Relaxed structures: Pnma FeB(001) on I-42d ZnGeAs2(100)

4 cells of FeB(001) on 1 of ZnGeAs2(100), with [010] along [010]; the film is strained by +1.9% and −3.0% in the plane and +0.6% along its normal. The learned potential PET-MAD placed the film on the substrate, for up to three pairs of terminations. DFT then relaxed up to 6 Å on each side of the interface, with the rest of the substrate held and the rest of the film rigid, and the same atoms of each slab alone.

The interface (32 As, 48 B, 48 Fe, 16 Ge and 16 Zn atoms), relaxed in r2SCAN+rVV10:
160
Lattice="5.655 0 0 0 11.166 0 0 0 48" pbc="T T F"
Ge 5.215 6.124 6.675
Zn 0.009 0.007 8.181
As 1.708 1.556 8.32
As 4.008 9.549 8.478
As 4.843 4.76 8.592
As 0.979 6.553 8.639
Ge 2.759 0.016 9.898
Zn 0.159 2.689 9.857
Zn 2.913 5.554 9.943
Ge 5.576 8.371 9.979
As 4.245 1.413 11.31
As 1.444 4.167 11.351
As 4.203 6.988 11.421
As 1.402 9.747 11.361
Zn 0 0 12.768
Ge 2.828 2.792 12.768
Ge 0 5.583 12.768
Zn 2.828 8.374 12.768
As 1.417 1.396 14.182
As 4.241 4.187 14.178
As 1.41 6.979 14.182
As 4.241 9.77 14.185
Ge 2.828 0 15.595
Zn 0 2.792 15.595
Zn 2.828 5.583 15.595
Ge 0 8.374 15.595
As 4.238 1.396 17.009
As 1.414 4.187 17.013
As 4.245 6.979 17.009
As 1.414 9.77 17.006
Zn 0 0 18.423
Ge 2.828 2.792 18.423
Ge 0 5.583 18.423
Zn 2.828 8.374 18.423
As 1.417 1.396 19.837
As 4.241 4.187 19.833
As 1.41 6.979 19.837
As 4.241 9.77 19.84
Ge 2.828 0 21.25
Zn 0 2.792 21.25
Zn 2.828 5.583 21.25
Ge 0 8.374 21.25
As 4.238 1.396 22.664
As 1.414 4.187 22.668
As 4.245 6.979 22.664
As 1.414 9.77 22.661
Ge 2.856 2.816 24.041
Zn 2.838 8.368 24.039
Zn 0.015 0.029 24.091
Ge 0.001 5.598 24.069
As 4.199 9.794 25.442
As 1.446 1.477 25.474
As 4.219 4.221 25.482
As 1.423 7.011 25.463
Ge 5.653 8.438 26.841
Ge 2.812 0.035 26.889
Zn 0.106 2.911 26.889
Zn 2.669 5.551 26.93
As 4.554 6.688 28.144
As 4.649 1.003 28.213
As 1.318 9.918 28.356
As 1.537 4.115 28.66
Ge 4.288 3.815 28.859
Zn 3.133 8.584 29.057
Fe 0.218 0.047 30.129
B 4.385 1.694 30.145
Fe 0.164 5.67 30.103
Fe 3.005 0.04 30.188
Fe 2.939 5.614 30.207
B 4.423 7.244 30.183
B 1.589 1.595 30.261
B 1.573 7.178 30.295
B 0.165 2.018 31.052
B 2.992 2.031 31.084
Fe 1.585 3.566 31.111
B 0.171 7.639 31.062
B 2.99 7.606 31.114
Fe 1.574 9.21 31.12
Fe 4.415 3.55 31.182
Fe 4.42 9.195 31.153
Fe 1.584 0.792 32.229
Fe 4.411 0.802 32.197
B 0.17 4.789 32.159
B 2.995 4.766 32.204
Fe 1.577 6.362 32.236
Fe 4.405 6.369 32.212
B 0.173 10.386 32.188
B 3 10.367 32.209
B 1.572 4.388 33.143
B 4.418 4.39 33.149
B 4.418 9.981 33.15
Fe 0.172 2.798 33.152
Fe 2.993 2.8 33.162
Fe 0.169 8.39 33.157
Fe 2.994 8.394 33.168
B 1.579 9.98 33.159
Fe 0.166 0.025 34.233
Fe 3.002 0.019 34.233
B 1.584 1.607 34.237
B 4.411 1.61 34.23
Fe 0.168 5.596 34.231
Fe 3 5.594 34.232
B 1.582 7.189 34.237
B 4.411 7.187 34.232
B 0.169 1.999 35.18
B 2.997 1.999 35.18
Fe 1.583 3.593 35.198
Fe 4.411 3.593 35.198
B 0.169 7.582 35.18
B 2.997 7.582 35.18
Fe 1.583 9.175 35.198
Fe 4.411 9.175 35.198
Fe 1.583 0.801 36.27
Fe 4.411 0.801 36.27
B 0.169 4.791 36.289
B 2.997 4.791 36.289
Fe 1.583 6.384 36.27
Fe 4.411 6.384 36.27
B 0.169 10.374 36.289
B 2.997 10.374 36.289
Fe 0.169 2.799 37.244
Fe 2.997 2.799 37.244
B 1.583 4.393 37.226
B 4.411 4.393 37.226
Fe 0.169 8.382 37.244
Fe 2.997 8.382 37.244
B 1.583 9.976 37.226
B 4.411 9.976 37.226
Fe 0.169 0.008 38.316
Fe 2.997 0.008 38.316
B 1.583 1.601 38.334
B 4.411 1.601 38.334
Fe 0.169 5.591 38.316
Fe 2.997 5.591 38.316
B 1.583 7.184 38.334
B 4.411 7.184 38.334
B 0.169 1.999 39.272
B 2.997 1.999 39.272
Fe 1.583 3.593 39.29
Fe 4.411 3.593 39.29
B 0.169 7.582 39.272
B 2.997 7.582 39.272
Fe 1.583 9.175 39.29
Fe 4.411 9.175 39.29
Fe 1.583 0.801 40.362
Fe 4.411 0.801 40.362
B 0.169 4.791 40.38
B 2.997 4.791 40.38
Fe 1.583 6.384 40.362
Fe 4.411 6.384 40.362
B 0.169 10.374 40.38
B 2.997 10.374 40.38
Fe 0.169 2.799 41.336
Fe 2.997 2.799 41.336
B 1.583 4.393 41.318
B 4.411 4.393 41.318
Fe 0.169 8.382 41.336
Fe 2.997 8.382 41.336
B 1.583 9.976 41.318
B 4.411 9.976 41.318

The strained slab of Pnma FeB(001) alone (48 B and 48 Fe atoms), relaxed in r2SCAN+rVV10:
96
Lattice="5.655 0 0 0 11.166 0 0 0 25.6" pbc="T T F"
Fe 0.177 0.09 7.299
Fe 3.004 0.09 7.299
B 1.591 1.612 7.252
B 4.418 1.612 7.252
Fe 0.177 5.673 7.299
Fe 3.004 5.673 7.299
B 1.591 7.195 7.252
B 4.418 7.195 7.252
B 0.177 2.146 7.926
B 3.004 2.146 7.926
B 0.177 7.729 7.926
B 3.004 7.729 7.926
Fe 1.591 3.624 8.219
Fe 4.418 3.624 8.219
Fe 1.591 9.207 8.219
Fe 4.418 9.207 8.219
Fe 1.591 0.836 9.261
Fe 4.418 0.836 9.261
B 0.177 4.818 9.281
B 3.004 4.818 9.281
Fe 1.591 6.418 9.261
Fe 4.418 6.418 9.261
B 0.177 10.401 9.281
B 3.004 10.401 9.281
Fe 0.177 2.826 10.225
Fe 3.004 2.826 10.225
B 1.591 4.435 10.232
B 4.418 4.435 10.232
Fe 0.177 8.409 10.225
Fe 3.004 8.409 10.225
B 1.591 10.018 10.233
B 4.418 10.018 10.233
Fe 0.177 0.061 11.296
Fe 3.004 0.061 11.296
B 1.591 1.639 11.305
B 4.418 1.639 11.305
Fe 0.177 5.644 11.296
Fe 3.004 5.644 11.296
B 1.591 7.222 11.305
B 4.418 7.222 11.305
B 0.177 2.038 12.246
B 3.004 2.038 12.246
B 0.177 7.62 12.246
B 3.004 7.62 12.246
Fe 1.591 3.631 12.264
Fe 4.418 3.631 12.264
Fe 1.591 9.214 12.264
Fe 4.418 9.214 12.264
Fe 1.591 0.839 13.336
Fe 4.418 0.839 13.336
Fe 1.591 6.422 13.336
Fe 4.418 6.422 13.336
B 0.177 4.829 13.354
B 3.004 4.829 13.354
B 0.177 10.412 13.354
B 3.004 10.412 13.354
Fe 0.177 2.837 14.31
Fe 3.004 2.837 14.31
B 1.591 4.431 14.292
B 4.418 4.431 14.292
Fe 0.177 8.42 14.31
Fe 3.004 8.42 14.31
B 1.591 10.014 14.292
B 4.418 10.014 14.292
Fe 0.177 0.046 15.382
Fe 3.004 0.046 15.382
B 1.591 1.639 15.4
B 4.418 1.639 15.4
Fe 0.177 5.629 15.382
Fe 3.004 5.629 15.382
B 1.591 7.222 15.4
B 4.418 7.222 15.4
B 0.177 2.038 16.338
B 3.004 2.038 16.338
B 0.177 7.62 16.338
B 3.004 7.62 16.338
Fe 1.591 3.631 16.356
Fe 4.418 3.631 16.356
Fe 1.591 9.214 16.356
Fe 4.418 9.214 16.356
Fe 1.591 0.839 17.428
Fe 4.418 0.839 17.428
B 0.177 4.829 17.446
B 3.004 4.829 17.446
Fe 1.591 6.422 17.428
Fe 4.418 6.422 17.428
B 0.177 10.412 17.446
B 3.004 10.412 17.446
Fe 0.177 2.837 18.402
Fe 3.004 2.837 18.402
B 1.591 4.431 18.384
B 4.418 4.431 18.384
Fe 0.177 8.42 18.402
Fe 3.004 8.42 18.402
B 1.591 10.014 18.384
B 4.418 10.014 18.384

The interface (32 As, 48 B, 48 Fe, 16 Ge and 16 Zn atoms), relaxed in r2SCAN+rVV10:
160
Lattice="5.655 0 0 0 11.166 0 0 0 48" pbc="T T F"
Ge 5.215 6.124 6.541
Zn 0.009 0.007 8.046
As 1.708 1.556 8.185
As 4.008 9.549 8.344
As 4.843 4.76 8.457
As 0.979 6.553 8.504
Zn 0.159 2.689 9.722
Ge 2.759 0.016 9.763
Zn 2.913 5.554 9.808
Ge 5.576 8.371 9.844
As 4.245 1.413 11.175
As 1.444 4.167 11.217
As 1.402 9.747 11.227
As 4.203 6.988 11.287
Zn 0 0 12.633
Ge 2.828 2.792 12.633
Ge 0 5.583 12.633
Zn 2.828 8.374 12.633
As 1.417 1.396 14.047
As 4.241 4.187 14.043
As 1.41 6.979 14.047
As 4.241 9.77 14.051
Ge 2.828 0 15.461
Zn 0 2.792 15.461
Zn 2.828 5.583 15.461
Ge 0 8.374 15.461
As 4.238 1.396 16.875
As 1.414 4.187 16.878
As 4.245 6.979 16.875
As 1.414 9.77 16.871
Zn 0 0 18.288
Ge 2.828 2.792 18.288
Ge 0 5.583 18.288
Zn 2.828 8.374 18.288
As 1.417 1.396 19.702
As 4.241 4.187 19.698
As 1.41 6.979 19.702
As 4.241 9.77 19.706
Ge 2.828 0 21.116
Zn 0 2.792 21.116
Zn 2.828 5.583 21.116
Ge 0 8.374 21.116
As 4.238 1.396 22.53
As 1.414 4.187 22.533
As 4.245 6.979 22.53
As 1.414 9.77 22.526
Zn 0.029 0.025 23.945
Ge 2.878 2.832 23.927
Zn 2.886 8.416 23.892
Ge 5.654 5.585 23.958
As 1.486 1.447 25.32
As 1.435 7.059 25.26
As 4.33 9.724 25.338
As 4.276 4.169 25.425
Ge 2.902 0.005 26.657
Zn 2.712 5.62 26.661
Ge 0.078 8.35 26.835
Zn 0.183 2.806 26.852
As 4.55 1.073 28.121
As 4.352 6.754 28.12
As 1.497 9.913 28.185
As 1.346 4.428 28.285
Ge 3.634 3.406 29.154
Zn 3.61 8.934 29.175
B 3.769 1.332 30.139
Fe 5.223 5.411 30.051
Fe 5.242 10.997 30.082
Fe 2.304 5.449 30.235
B 3.788 6.934 30.176
Fe 2.301 11.012 30.224
B 0.941 1.315 30.373
B 0.939 6.895 30.388
Fe 2.354 2.493 31.197
Fe 5.194 2.505 31.238
B 3.782 9.713 31.218
B 0.947 4.098 31.258
B 3.78 4.148 31.256
Fe 2.343 8.053 31.258
Fe 5.198 8.084 31.252
B 0.95 9.657 31.265
B 5.186 10.088 32.132
Fe 0.943 0.455 32.247
Fe 3.778 0.496 32.211
B 2.358 4.478 32.192
B 5.192 4.498 32.151
Fe 3.781 6.074 32.223
B 2.37 10.057 32.18
Fe 0.937 6.036 32.266
B 2.366 1.724 33.254
B 5.195 1.73 33.258
Fe 0.954 3.33 33.294
Fe 3.781 3.327 33.281
B 2.365 7.309 33.27
B 5.196 7.32 33.257
Fe 0.95 8.926 33.302
Fe 3.783 8.923 33.289
B 0.952 1.333 34.224
B 3.779 1.342 34.219
Fe 2.376 5.32 34.234
Fe 5.187 5.317 34.225
B 0.949 6.916 34.233
B 3.783 6.925 34.226
Fe 2.374 10.907 34.23
Fe 5.188 10.907 34.224
Fe 2.366 2.541 35.295
Fe 5.194 2.541 35.295
B 0.953 4.134 35.313
B 3.78 4.134 35.313
Fe 2.366 8.123 35.295
Fe 5.194 8.123 35.295
B 0.953 9.717 35.313
B 3.78 9.717 35.313
Fe 0.953 0.542 36.269
Fe 3.78 0.542 36.269
B 2.366 4.532 36.251
B 5.194 4.532 36.251
Fe 0.953 6.125 36.269
Fe 3.78 6.125 36.269
B 2.366 10.115 36.251
B 5.194 10.115 36.251
Fe 0.953 3.334 37.341
Fe 3.78 3.334 37.341
Fe 0.953 8.917 37.341
Fe 3.78 8.917 37.341
B 2.366 1.741 37.359
B 5.194 1.741 37.359
B 2.366 7.324 37.359
B 5.194 7.324 37.359
B 0.953 1.342 38.296
B 3.78 1.342 38.296
Fe 2.366 5.332 38.315
Fe 5.194 5.332 38.315
B 0.953 6.925 38.296
B 3.78 6.925 38.296
Fe 2.366 10.915 38.315
Fe 5.194 10.915 38.315
Fe 2.366 2.541 39.387
Fe 5.194 2.541 39.387
B 0.953 4.134 39.405
B 3.78 4.134 39.405
Fe 2.366 8.123 39.387
Fe 5.194 8.123 39.387
B 0.953 9.717 39.405
B 3.78 9.717 39.405
B 2.366 4.532 40.342
B 5.194 4.532 40.342
B 2.366 10.115 40.342
B 5.194 10.115 40.342
Fe 0.953 0.542 40.361
Fe 3.78 0.542 40.361
Fe 0.953 6.125 40.361
Fe 3.78 6.125 40.361
Fe 0.953 3.334 41.433
Fe 3.78 3.334 41.433
Fe 0.953 8.917 41.433
Fe 3.78 8.917 41.433
B 2.366 1.741 41.451
B 5.194 1.741 41.451
B 2.366 7.324 41.451
B 5.194 7.324 41.451

The strained slab of Pnma FeB(001) alone (48 B and 48 Fe atoms), relaxed in r2SCAN+rVV10:
96
Lattice="5.655 0 0 0 11.166 0 0 0 25.6" pbc="T T F"
B 0.998 1.339 7.298
B 3.825 1.339 7.298
Fe 2.411 5.513 7.271
Fe 5.239 5.513 7.271
B 0.998 6.922 7.298
B 3.825 6.922 7.298
Fe 2.411 11.096 7.271
Fe 5.239 11.096 7.271
Fe 2.412 2.495 8.231
Fe 5.239 2.495 8.231
B 0.998 4.146 8.188
B 3.825 4.146 8.188
Fe 2.412 8.078 8.231
Fe 5.239 8.078 8.231
B 0.998 9.729 8.188
B 3.825 9.729 8.188
B 2.411 4.489 9.181
B 5.239 4.489 9.181
B 2.411 10.072 9.181
B 5.239 10.072 9.181
Fe 0.998 0.515 9.25
Fe 3.825 0.515 9.25
Fe 0.998 6.098 9.25
Fe 3.825 6.098 9.25
B 2.411 1.715 10.313
B 5.239 1.715 10.313
Fe 0.998 3.308 10.257
Fe 3.825 3.308 10.257
B 2.411 7.298 10.313
B 5.239 7.298 10.313
Fe 0.998 8.891 10.257
Fe 3.825 8.891 10.257
Fe 2.411 5.301 11.246
Fe 5.239 5.301 11.246
Fe 2.411 10.884 11.246
Fe 5.239 10.884 11.246
B 0.998 1.328 11.268
B 3.825 1.328 11.268
B 0.998 6.911 11.268
B 3.825 6.911 11.268
Fe 2.411 2.539 12.313
Fe 5.239 2.539 12.313
B 0.998 4.132 12.331
B 3.825 4.132 12.331
Fe 2.411 8.122 12.313
Fe 5.239 8.122 12.313
B 0.998 9.715 12.331
B 3.825 9.715 12.331
Fe 0.998 0.541 13.287
Fe 3.825 0.541 13.287
B 2.411 4.531 13.269
B 5.239 4.531 13.269
Fe 0.998 6.124 13.287
Fe 3.825 6.124 13.287
B 2.411 10.114 13.269
B 5.239 10.114 13.269
B 2.411 1.739 14.377
B 5.239 1.739 14.377
Fe 0.998 3.332 14.359
Fe 3.825 3.332 14.359
B 2.411 7.322 14.377
B 5.239 7.322 14.377
Fe 0.998 8.915 14.359
Fe 3.825 8.915 14.359
B 0.998 1.341 15.315
B 3.825 1.341 15.315
Fe 2.411 5.331 15.333
Fe 5.239 5.331 15.333
B 0.998 6.924 15.315
B 3.825 6.924 15.315
Fe 2.411 10.914 15.333
Fe 5.239 10.914 15.333
Fe 2.411 2.539 16.405
Fe 5.239 2.539 16.405
B 0.998 4.132 16.423
B 3.825 4.132 16.423
Fe 2.411 8.122 16.405
Fe 5.239 8.122 16.405
B 0.998 9.715 16.423
B 3.825 9.715 16.423
Fe 0.998 0.541 17.379
Fe 3.825 0.541 17.379
B 2.411 4.531 17.36
B 5.239 4.531 17.36
Fe 0.998 6.124 17.379
Fe 3.825 6.124 17.379
B 2.411 10.114 17.36
B 5.239 10.114 17.36
B 2.411 1.739 18.469
B 5.239 1.739 18.469
Fe 0.998 3.332 18.451
Fe 3.825 3.332 18.451
B 2.411 7.322 18.469
B 5.239 7.322 18.469
Fe 0.998 8.915 18.451
Fe 3.825 8.915 18.451

The interface (32 As, 48 B, 48 Fe, 16 Ge and 16 Zn atoms), relaxed in r2SCAN+rVV10:
160
Lattice="5.655 0 0 0 11.166 0 0 0 48" pbc="T T F"
As 1.062 0.611 6.536
As 4.942 9.987 6.639
Ge 2.905 10.941 8.033
Ge 0.466 8.264 8.109
Zn 0.352 2.243 8.192
Zn 2.192 6.415 8.387
As 1.391 4.216 9.319
As 4.122 1.42 9.396
As 4.322 7.1 9.372
As 1.526 9.775 9.666
Zn 5.608 0.058 10.835
Ge 2.806 2.842 10.835
Ge 5.593 5.573 10.801
Zn 2.9 8.329 10.928
As 1.417 1.396 12.267
As 4.241 4.187 12.264
As 1.41 6.979 12.267
As 4.241 9.77 12.271
Ge 2.828 0 13.681
Zn 0 2.792 13.681
Zn 2.828 5.583 13.681
Ge 0 8.374 13.681
As 4.238 1.396 15.095
As 1.414 4.187 15.098
As 4.245 6.979 15.095
As 1.414 9.77 15.091
Zn 0 0 16.509
Ge 2.828 2.792 16.509
Ge 0 5.583 16.509
Zn 2.828 8.374 16.509
As 1.417 1.396 17.922
As 4.241 4.187 17.919
As 1.41 6.979 17.922
As 4.241 9.77 17.926
Ge 2.828 0 19.336
Zn 0 2.792 19.336
Zn 2.828 5.583 19.336
Ge 0 8.374 19.336
As 4.238 1.396 20.75
As 4.245 6.979 20.75
As 1.414 9.77 20.746
As 1.414 4.187 20.753
Zn 0 0 22.164
Ge 2.828 2.792 22.164
Ge 0 5.583 22.164
Zn 2.828 8.374 22.164
As 1.425 7 23.546
As 4.194 9.825 23.548
As 1.447 1.366 23.639
As 4.288 4.122 23.597
Zn 2.86 5.577 24.907
Ge 0.006 8.467 24.882
Zn 5.614 2.643 25.13
Ge 2.853 11.141 25.114
As 1.451 4.197 26.295
As 4.337 7.018 26.255
As 1.044 10.071 26.407
As 4.187 1.277 26.773
Ge 0.437 5.965 27.62
Ge 2.73 2.966 27.916
As 1.375 8.338 28.288
Zn 4.051 8.281 28.263
Zn 4.476 10.903 28.773
As 4.497 4.548 28.941
Fe 5.605 8.719 30.245
B 1.399 1.586 30.328
B 4.184 1.551 30.299
Fe 2.777 3.066 30.282
Fe 5.632 3.054 30.325
B 4.19 7.176 30.32
Fe 2.741 8.696 30.286
B 1.351 7.139 30.36
B 5.627 1.082 31.026
B 2.787 1.095 31.135
B 2.773 6.692 31.115
B 5.597 6.719 31.136
Fe 1.358 5.158 31.21
Fe 4.188 5.205 31.196
Fe 1.372 10.747 31.212
Fe 4.204 10.741 31.204
Fe 1.365 2.37 32.325
Fe 4.201 2.354 32.303
B 2.784 3.959 32.254
B 5.607 3.968 32.285
Fe 1.367 7.989 32.292
Fe 4.191 7.966 32.298
B 2.786 9.562 32.285
B 5.607 9.553 32.278
Fe 5.611 0.371 33.242
B 1.374 4.363 33.233
B 4.192 4.374 33.218
Fe 2.78 5.955 33.238
Fe 5.612 5.952 33.237
B 1.368 9.952 33.241
B 4.198 9.953 33.241
Fe 2.784 0.366 33.251
B 1.372 1.574 34.328
B 4.198 1.574 34.33
Fe 2.788 3.175 34.317
Fe 5.61 3.171 34.322
B 1.37 7.157 34.314
B 4.197 7.16 34.323
Fe 2.784 8.752 34.326
Fe 5.609 8.751 34.328
B 2.783 1.182 35.269
B 5.611 1.182 35.269
Fe 1.37 5.172 35.287
Fe 4.197 5.172 35.287
B 2.783 6.765 35.269
B 5.611 6.765 35.269
Fe 1.37 10.755 35.287
Fe 4.197 10.755 35.287
Fe 1.37 2.381 36.359
Fe 4.197 2.381 36.359
B 2.783 3.974 36.377
B 5.611 3.974 36.377
Fe 1.37 7.964 36.359
Fe 4.197 7.964 36.359
B 2.783 9.557 36.377
B 5.611 9.557 36.377
Fe 2.783 0.383 37.333
Fe 5.611 0.383 37.333
B 1.37 4.372 37.315
B 4.197 4.372 37.315
Fe 2.783 5.965 37.333
Fe 5.611 5.965 37.333
B 1.37 9.955 37.315
B 4.197 9.955 37.315
B 1.37 1.581 38.423
B 4.197 1.581 38.423
Fe 2.783 3.174 38.405
Fe 5.611 3.174 38.405
B 1.37 7.164 38.423
B 4.197 7.164 38.423
Fe 2.783 8.757 38.405
Fe 5.611 8.757 38.405
B 2.783 1.182 39.361
B 5.611 1.182 39.361
Fe 1.37 5.172 39.379
Fe 4.197 5.172 39.379
B 2.783 6.765 39.361
B 5.611 6.765 39.361
Fe 1.37 10.755 39.379
Fe 4.197 10.755 39.379
Fe 1.37 2.381 40.451
Fe 4.197 2.381 40.451
B 2.783 3.974 40.469
B 5.611 3.974 40.469
Fe 1.37 7.964 40.451
Fe 4.197 7.964 40.451
B 2.783 9.557 40.469
B 5.611 9.557 40.469
Fe 2.783 0.383 41.425
Fe 5.611 0.383 41.425
B 1.37 4.372 41.407
B 4.197 4.372 41.407
Fe 2.783 5.965 41.425
Fe 5.611 5.965 41.425
B 1.37 9.955 41.407
B 4.197 9.955 41.407
